Relaxed structures: amorphous As30Sb8Te42Se20

A learned potential made each cell by melting and quenching, and DFT then relaxed it at 0 K.

A cell of the glass, with its volume free (30 As, 8 Sb, 20 Se and 42 Te atoms), relaxed in r2SCAN+rVV10:
100
Lattice="14.7872 0 0 0 14.7872 0 0 0 14.7872" pbc="T T T"
Sb 4.933 2.393 0.118
As 1.677 0.901 0.2
Se 11.151 2.175 0.173
Se 7.534 2.845 0.188
Sb 7.438 7.981 0.164
Se 3.216 9.818 0.188
Sb 10.226 5.467 0.31
Se 10.025 10.379 0.352
Se 5.374 10.714 0.43
As 14.461 2.358 0.493
As 3.415 7.403 0.592
Te 8.648 13.845 0.606
Te 5.009 14.354 0.601
Te 1.415 4.338 0.83
As 11.172 0.03 1.114
Te 1.401 13.319 1.334
Te 11.465 7.622 1.731
Se 7.918 5.894 1.863
As 13.366 10.256 2.107
Se 4.869 3.368 2.527
Te 13.714 12.832 2.483
As 10.398 3.21 2.588
Se 0.681 7.328 2.74
As 2.52 2.945 2.797
Te 4.633 7.251 2.895
Te 14.077 1.717 3.036
Te 12.791 4.106 3.295
As 0.658 9.686 3.308
Te 7.908 0.789 3.422
As 10.573 0.874 3.423
Te 4.538 14.174 3.639
Te 3.421 11.629 3.665
Se 8.161 9.46 4.123
Sb 7.399 12.872 4.051
Sb 9.005 6.908 4.21
Se 10.169 12.618 4.157
As 2.434 7.009 4.367
As 10.372 10.286 4.627
As 7.437 3.691 4.765
Te 1.959 4.471 4.885
Se 9.801 3.96 5.051
Se 0.914 14.118 5.29
As 14.153 9.888 5.445
Te 13.429 7.356 5.619
Te 6.708 6.077 5.702
Se 4.73 2.493 6.282
As 3.062 11.757 6.302
As 13.579 13.54 6.265
Te 5.117 10.055 6.424
Te 12.406 1.096 6.476
As 1.587 1.19 6.661
As 7.079 2.128 6.675
Te 1.554 9.649 6.897
Te 7.076 12.88 6.873
As 3.935 0.343 6.98
As 9.899 7.913 7.046
As 9.924 10.401 7.11
Te 9.675 14.141 7.169
As 12.168 7.488 7.932
Te 11.362 4.942 7.991
Se 12.189 10.616 7.95
Te 14.676 4.17 8.22
Te 3.408 5.939 8.263
Se 14.401 13.261 8.516
Te 7.61 3.867 8.596
As 0.733 0.534 8.911
As 13.469 1.928 8.863
As 2.412 3.574 8.901
Te 8.246 7.399 8.974
Te 4.751 9.318 9.008
Te 4.435 0.704 9.51
Te 4.477 12.661 9.671
Te 8.934 14.659 9.801
Sb 7.815 10.009 9.888
Te 14.758 7.603 10.101
As 11.534 11.582 10.114
As 11.289 5.685 10.531
As 8.316 2.321 10.571
As 3.934 6.293 10.802
Se 10.255 9.824 11.124
As 13.691 5.354 11.156
Te 13.783 10.935 11.322
Te 2.675 4.068 11.483
Te 10.571 3.396 11.62
Te 2.117 8.046 11.71
Te 12.089 0.094 11.871
Te 14.088 2.147 11.95
Se 6.569 9.018 11.976
Te 3.161 12.002 12.011
Te 1.506 0.546 12.367
Te 6.064 0.112 12.661
Sb 5.911 11.522 12.709
Se 9.044 6.851 13.217
Te 9.288 12.02 13.32
Te 13.23 12.872 13.281
As 8.314 1.073 13.584
Te 13.156 5.903 13.682
Sb 11.879 8.728 13.897
Se 5.272 6.711 14.038
Se 14.174 9.861 14.698

A cell of the glass, with its volume free (30 As, 8 Sb, 20 Se and 42 Te atoms), relaxed in r2SCAN+rVV10:
100
Lattice="14.8317 0 0 0 14.8317 0 0 0 14.8317" pbc="T T T"
Se 5.762 6.507 0.194
Te 12.11 14.062 0.185
Te 0.286 2.593 0.479
Sb 11.817 11.257 0.615
Te 8.243 3.25 0.736
Te 12.256 7.695 0.713
Se 8.003 14.148 0.651
Sb 2.767 12.224 0.869
Te 3.221 0.549 1.384
As 5.446 2.067 1.408
As 7.656 7.309 1.48
Se 14.244 10.954 1.744
Te 2.86 4.759 2.268
Te 6.276 9.282 2.511
Se 0.092 14.427 2.732
Te 10.758 4.639 2.791
Se 8.951 1.192 3.041
As 6.471 0.487 3.137
As 12.62 6.694 3.113
Te 3.171 8.558 3.088
As 0.585 4.373 3.531
Te 3.469 11.706 3.656
As 14.272 12.323 3.763
Te 0.452 8.359 3.96
Te 11.831 13.258 3.956
Te 12.341 2.405 4.056
Te 3.635 14.614 4.091
Te 4.662 5.028 4.286
Te 9.226 10.244 4.35
Te 11.567 8.462 4.669
As 14.568 0.799 4.81
Te 8.888 4.96 4.763
Te 7.17 12.513 4.838
As 1.526 2.515 4.952
Se 6.317 1.84 5.135
As 8.727 2.257 5.176
As 3.986 7.365 5.325
Te 6.456 8.33 5.422
Te 0.69 6.08 5.553
As 10.816 11.772 5.853
As 9.23 13.684 6.127
Sb 12.628 4.021 6.416
Te 0.814 13.898 6.607
Te 5.388 13.281 6.89
Te 14.274 10.815 7.217
Te 0.37 3.042 7.265
Se 11.225 2.337 7.813
Te 10.536 8.584 7.814
Se 2.592 8.818 8.035
Te 13.292 8.332 8.1
Te 5.311 3.707 8.186
Te 6.684 7.869 8.369
Sb 7.42 0.988 8.557
Te 13.57 14.399 8.647
As 3.614 6.644 8.717
Te 8.922 13.386 8.704
Te 5.905 11.277 8.751
As 8.336 5.93 9.091
Se 12.227 5.506 9.203
As 13.074 11.928 9.207
Te 2.399 12.497 9.319
As 3.635 2.309 9.691
As 3.633 10.224 9.686
Te 5.048 0.034 9.833
Se 1.746 5.422 9.911
As 11.634 3.286 10.012
As 6.693 4.445 10.291
Te 9.968 9.225 10.45
Se 13.948 2.775 10.546
As 0.342 11.631 10.715
Te 8.422 2.461 10.759
Se 11.589 14.582 10.792
Se 4.614 7.125 10.856
As 8.586 7.134 11.291
Te 0.809 9.125 11.345
Sb 12.356 6.847 11.451
As 4.683 2.741 11.944
As 2.561 6.294 11.983
Sb 13.354 0.856 12.289
Se 10.237 5.721 12.405
Se 6.277 9.692 12.703
Te 3.002 0.834 12.826
As 14.137 5.234 12.847
As 1.362 2.943 12.924
As 4.195 10.854 12.915
Se 9.612 11.601 13.038
Te 0.764 12.66 13.106
Se 12.624 10.247 13.172
As 3.363 4.345 13.316
Te 11.361 2.469 13.525
Sb 9.77 14.182 13.473
Te 7.063 4.853 13.603
As 0.158 10.03 13.767
Se 4.935 12.701 14.302
As 6.904 1.214 14.46
Sb 7.637 10.802 14.616
As 12.996 4.104 14.736
Te 14.818 7.061 14.673
Se 9.023 8.558 14.753
Se 3.103 9.705 14.763

A cell of the glass, with its volume free (30 As, 8 Sb, 20 Se and 42 Te atoms), relaxed in r2SCAN+rVV10:
100
Lattice="14.7752 0 0 0 14.7752 0 0 0 14.7752" pbc="T T T"
As 12.597 0.105 0.003
Sb 3.777 14.455 0.002
Se 12.344 12.509 0.086
Se 0.295 5.53 0.192
Te 4.635 9.247 0.189
Se 5.438 1.681 0.511
Se 0.08 14.696 0.624
Se 5.862 12.92 0.732
Te 10.153 6.449 0.889
As 10.965 3.084 1.115
As 0.492 3.365 1.135
As 10.845 8.898 1.422
Te 8.335 3.356 1.469
As 1.985 11.8 1.616
Sb 2.425 6.371 1.664
Te 13.404 8.425 1.819
As 6.706 0.093 1.869
Te 11.315 0.739 2.265
Se 2.559 3.872 2.299
Te 2.712 0.164 2.687
As 4.734 9.168 2.848
Te 11.875 4.712 2.947
Se 0.16 12.144 3.125
As 3.902 11.465 3.265
Te 7.241 9.697 3.368
Sb 8.114 6.92 3.577
As 5.714 3.574 3.743
Te 5.021 6.11 3.738
Te 5.13 0.14 3.982
As 8.26 3.639 4.064
Sb 13.533 10.151 4.088
Te 13.469 2.492 4.201
Se 10.553 7.843 4.4
Te 8.633 1.038 4.843
Te 10.409 12.208 4.851
Te 0.735 8.276 5.006
As 13.729 6.343 5.165
Te 0.666 4.209 5.325
As 2.84 10.77 5.409
As 0.867 14.08 5.451
Se 4.852 3.033 5.929
Sb 11.912 14.402 5.947
Te 6.771 12.231 6.133
Se 7.817 6.353 6.156
Sb 5.278 9.822 6.293
Se 2.754 12.94 6.465
As 10.006 7.371 6.711
Se 13.924 12.915 6.717
Se 2.986 6.555 6.754
As 8.669 9.424 6.851
Te 1.661 1.289 7.067
Te 12.489 9.486 7.165
As 10.436 11.109 7.248
Te 7.634 1.424 7.386
Sb 5.07 5.092 7.595
As 13.931 1.934 7.838
Te 13.31 6.107 7.789
Te 10.938 3.382 8.036
As 0.294 4.143 7.978
As 5.867 13.873 8.017
Se 11.088 14.176 8.422
Se 1.623 9.315 8.797
As 1.905 6.905 8.911
As 9.747 1.26 9.034
Te 5.306 9.586 9.181
Te 4.323 2.918 9.289
Te 8.184 6.417 9.539
Sb 8.152 9.27 9.49
Te 7.759 13.033 9.652
Te 3.956 12.434 9.834
Te 12.439 8.819 10.119
Se 14.334 12.517 10.172
Se 13.974 1.648 10.257
As 11.276 4.549 10.423
Te 4.047 6.662 10.49
Te 2.274 14.592 10.643
As 2.781 4.356 10.868
As 0.523 9.537 10.897
Te 12.098 11.488 10.905
Te 13.844 4.1 11.016
As 8.143 2.53 11.608
As 6.017 12.597 11.572
Se 5.585 0.136 12.078
Te 10.708 2.668 12.142
As 8.665 6.283 12.188
Te 0.92 7.242 12.173
As 0.771 13.072 12.202
Se 6.986 7.999 12.403
Te 9.526 13.612 12.376
Te 12.906 7.09 12.568
Te 2.425 10.994 12.594
Se 7.221 4.436 12.842
Te 3.734 3.607 13.179
As 7.664 0.651 13.301
Te 10.476 9.852 13.682
Te 1.492 1.854 13.913
Te 4.254 6.382 14.291
Te 7.485 9.418 14.504
As 9.962 12.292 14.659
Te 0.784 9.926 14.769

A cell of the glass, with its volume free (30 As, 8 Sb, 20 Se and 42 Te atoms), relaxed in r2SCAN+rVV10:
100
Lattice="14.759 0 0 0 14.759 0 0 0 14.759" pbc="T T T"
Te 2.756 4.61 0.132
As 4.808 6.269 0.142
As 12.02 8.959 0.066
Sb 2.001 12.432 0.122
Te 5.071 11.082 0.322
Te 10.549 12.902 0.523
Se 7.548 11.83 0.554
As 14.246 1.345 0.681
Se 1.87 1.01 0.767
Se 6.52 4.857 1.105
As 10.016 9.668 1.42
As 7.488 14.079 1.409
Te 12.249 5.316 1.499
As 9.216 7.291 1.479
Se 5.097 1.94 1.838
Te 0.497 6.522 1.921
Te 13.595 11.691 1.944
Te 4.922 14.115 2.133
Te 4.513 7.933 2.194
Sb 2.678 2.882 2.527
As 11.854 13.545 2.704
Se 14.12 2.515 2.872
As 13.507 8.268 2.967
As 8.217 2.003 3.248
Se 9.013 4.248 3.463
Se 2.549 6.892 3.463
As 11.713 6.747 3.715
As 10.622 9.91 3.813
As 14.531 0.354 3.905
As 10.111 12.366 4.047
Te 7.964 9.772 4.117
Te 0.6 11.364 4.089
Te 5.084 4.427 4.527
Te 2.363 0.341 4.588
As 6.037 1.991 4.575
Se 9.771 0.876 4.729
Te 7.069 7.153 4.7
As 0.031 8.931 4.958
Te 4.578 10.735 5.02
Te 12.693 4.864 5.313
Te 6.72 13.41 5.701
Sb 9.81 3.969 5.918
Se 1.429 3.771 6.267
Te 13.792 0.885 6.376
Te 11.339 12.712 6.354
Te 12.816 9.237 6.692
As 6.816 11.008 6.691
As 8.676 0.077 6.839
Te 8.769 6.487 6.791
As 1.578 1.484 6.9
Se 3.222 6.894 6.884
Te 7.216 2.334 7.028
Te 2.723 10.81 7.041
Sb 3.837 4.357 7.218
As 12.154 6.31 7.557
Se 3.581 13.266 7.588
Te 9.661 11.112 8.065
As 4.648 7.888 8.548
As 14.402 6.07 8.624
Te 4.934 1.284 8.694
Se 11.286 4.222 8.731
Te 14.757 8.674 8.662
Te 5.698 11.716 9.232
Te 6.089 5.711 9.279
As 1.864 13.673 9.296
Te 11.336 0.107 9.541
Te 13.311 12.605 9.527
Se 10.82 7.736 9.816
Te 7.365 14.196 9.877
Se 14.612 2.003 9.978
Te 2.399 4.362 10.323
Se 1.637 11.504 10.316
As 9.396 12.377 10.362
Te 2.862 7.941 10.506
Te 7.704 10.292 10.617
Se 3.435 0.141 10.72
Te 9.063 1.832 10.702
As 11.081 5.504 10.782
As 13.556 5.459 10.914
As 12.339 9.203 11.012
As 12.999 0.904 11.41
As 4.612 5.292 11.462
Sb 3.658 10.505 11.698
Sb 1.724 2.055 11.802
Te 5.617 2.954 12.131
Te 13.046 12.199 12.243
Te 7.706 6.615 12.362
Te 13.892 7.538 12.387
As 11.903 2.903 12.467
Se 10.8 9.796 12.877
Sb 9.509 0.027 13.01
Te 0.344 13.924 13.071
Se 4.176 12.912 13.445
Sb 7.702 4.046 13.679
Te 14.152 3.507 13.797
Te 1.827 9.81 13.802
Se 7.203 0.577 14.079
Se 10.983 1.721 14.341
As 10.915 6.745 14.509
Te 7.444 8.263 14.539

A cell of the glass, with its volume free (30 As, 8 Sb, 20 Se and 42 Te atoms), relaxed in r2SCAN+rVV10:
100
Lattice="14.7007 0 0 0 14.7007 0 0 0 14.7007" pbc="T T T"
As 6.302 0.07 0.025
As 13.872 5.228 0.091
Te 6.667 6.393 0.218
Te 12.287 9.242 0.227
As 8.568 12.111 0.214
Se 10.25 0.267 0.307
Te 9.014 4.901 0.414
Se 1.585 9.027 0.566
Te 12.165 3.332 0.878
Te 3.986 3.352 1.089
Te 1.544 2.078 1.319
Sb 8.433 8.531 1.418
Te 2.861 12.033 1.399
As 12.684 12.478 1.459
Se 7.995 2.849 1.657
Se 7.365 13.446 1.813
Se 9.812 11.015 1.88
Se 13.951 14.494 1.942
As 5.54 1.404 1.985
Te 0.72 5.429 2.227
As 0.009 7.975 2.301
Se 4.288 8.323 2.392
Sb 5.207 10.747 2.484
Te 10.601 6.235 2.745
Te 3.946 14.125 2.951
Te 13.644 11.012 3.481
As 1.76 0.925 3.742
Sb 12.318 0.952 3.671
Se 6.895 5.329 3.763
Se 7.638 9.125 3.86
As 11.469 9.539 4.046
Se 12.529 7.411 4.227
Sb 5.594 7.516 4.57
Te 1.215 8.428 4.625
Se 14.137 2.497 4.752
Te 3.353 2.722 4.81
As 9.55 3.144 4.843
Te 9.126 13.382 4.76
As 9.022 5.634 4.857
Te 2.786 6.256 5.183
Te 3.487 11.211 5.484
As 6.581 13.806 5.493
As 1.149 12.662 5.63
Se 12.665 13.874 5.583
Te 7.131 2.594 5.704
Se 11.096 9.627 6.459
As 8.79 10.521 6.596
Sb 13.838 1.101 7.042
Te 5.709 11.886 7.107
As 9.697 14.372 7.127
Te 10.81 2.862 7.16
Te 12.409 5.218 7.321
Te 0.255 10.79 7.301
Se 1.468 14.422 7.263
As 7.356 0.53 7.353
As 3.453 2.07 7.372
Te 6.948 7.04 7.384
Te 4.867 4.348 7.778
Sb 12.505 11.832 8.251
Sb 2.425 5.786 8.427
Te 14.071 7.7 8.424
As 8.609 8.79 8.43
Te 1.273 3.059 8.467
Se 3.643 8.625 8.573
Te 8.816 12.304 8.569
As 11.066 6.283 9.294
Te 8.953 4.723 9.404
Te 13.773 13.774 10.009
As 4.663 14.455 10.018
Sb 5.552 7.555 10.149
Se 7.123 9.828 10.058
Te 12.467 9.774 10.193
Se 2.022 11.578 10.336
As 10.321 0.405 10.478
As 6.606 1.3 10.537
As 2.232 9.164 10.511
Se 12.675 2.875 10.556
Te 14.565 6.253 10.799
Te 3.802 5.09 10.965
As 12.236 5.155 11.221
As 3.427 1.439 11.408
Se 5.248 12.777 11.657
Te 8.175 14.213 11.68
Te 7.864 5.973 11.795
Te 10.694 11.406 11.776
As 11.908 13.75 11.821
As 10.751 2.388 11.908
Te 9.066 8.514 11.976
Te 4.133 8.87 12.393
As 3.083 12.129 12.437
Se 5.511 2.166 12.561
Te 2.099 14.534 12.914
Te 0.798 3.957 13.18
Te 2.644 6.324 13.22
Te 11.133 7.176 13.547
As 14.603 9.606 13.643
As 12.079 1.298 13.77
Te 14.319 12.203 14.057
As 8.287 1.571 14.284
Te 6.59 10.224 14.642

A cell of the glass, with its volume free (30 As, 8 Sb, 20 Se and 42 Te atoms), relaxed in r2SCAN+rVV10:
100
Lattice="14.7197 0 0 0 14.7197 0 0 0 14.7197" pbc="T T T"
Se 5.701 2.032 0.026
Se 13.995 3.859 0.107
Se 10.364 5.111 0.06
As 4.093 0.285 0.164
Te 9.93 11.375 0.583
Te 13.685 12.859 0.615
Te 1.752 1.492 0.672
As 8.18 13.299 0.926
Te 13.341 8.509 1.422
Te 0.393 10.611 1.456
As 3.679 4.509 1.584
As 7.136 9.669 1.814
Se 2.082 6.274 1.95
Se 6.411 11.995 1.855
Te 6.017 5.763 1.987
Se 4.802 9.077 2.044
Se 10.126 2.74 2.343
Te 11.618 12.571 2.419
As 0.736 0.229 2.779
Te 2.624 13.072 2.765
As 6.716 3.413 2.911
Te 9.072 6.552 3.074
Te 12.545 2.706 3.302
Se 5.804 0.091 3.487
As 11.963 8.938 3.626
As 8.886 4.071 3.953
Te 11.772 6.357 3.996
As 2.564 6.685 4.318
Te 2.001 9.259 4.294
Te 1.301 2.347 4.35
As 7.784 0.764 4.732
Se 9.065 13.459 4.791
Sb 4.466 10.422 5.029
Te 5.355 3.656 5.124
Te 13.617 11.779 5.056
Te 12.328 0.684 5.187
As 4.484 1.156 5.288
Te 0.194 5.938 5.252
As 13.785 9.127 5.339
Se 8.987 10.114 5.316
As 3.261 12.885 5.27
Se 6.015 7.426 5.6
Sb 7.248 12.081 6.083
Sb 8.538 7.718 6.233
Te 1.006 12.775 6.58
As 0.482 1.486 6.764
Te 10.291 1.814 6.891
Te 6.393 0.366 6.989
Se 9.858 4.427 7.24
Te 12.163 8.247 7.327
Se 3.046 6.161 7.496
Se 13.908 3.381 7.58
Se 4.289 10.329 7.604
Te 2.867 2.111 8.015
Sb 5.126 7.816 8.005
Sb 0.491 6.739 8.053
Te 0.998 9.485 8.164
Te 12.355 14.095 8.332
Sb 9.773 10.584 8.462
Se 8.046 12.52 8.532
Se 8.138 8.534 8.766
As 13.253 10.269 8.759
As 12.16 2.248 8.889
Te 3.546 14.238 8.879
Te 6.383 4.841 8.999
As 11.118 4.714 9.217
As 14.686 14.514 9.473
Te 3.963 4.936 10.457
Te 9.998 0.285 10.577
Te 6.567 1.614 10.675
As 12.316 9.049 10.732
Se 9.643 3.886 10.941
As 2.299 11.528 10.892
Te 14.431 12.34 10.95
Sb 8.025 5.987 11.124
As 5.19 14.121 11.127
Te 0.915 4.734 11.18
Te 5.46 10.715 11.228
Te 10.439 10.845 11.237
Te 4.92 7.879 11.292
Te 13.856 1.54 11.372
Te 12.863 6.057 11.805
Te 1.697 9.094 11.914
As 12.047 14.454 12.164
As 3.25 0.063 12.524
As 8.381 1.02 12.572
As 5.089 3.487 12.754
Te 13.88 9.73 12.816
Te 7.462 13.301 13.011
Se 7.108 4.71 13.249
Te 10.527 7.128 13.171
As 2.522 12.489 13.16
Sb 11.847 3.503 13.295
As 0.112 5.702 13.53
As 4.712 11.35 13.689
Se 3.282 4.794 13.944
As 5.17 7.57 13.935
Te 7.438 8.966 14.029
Te 11.245 0.838 14.386
As 3.544 9.32 14.599
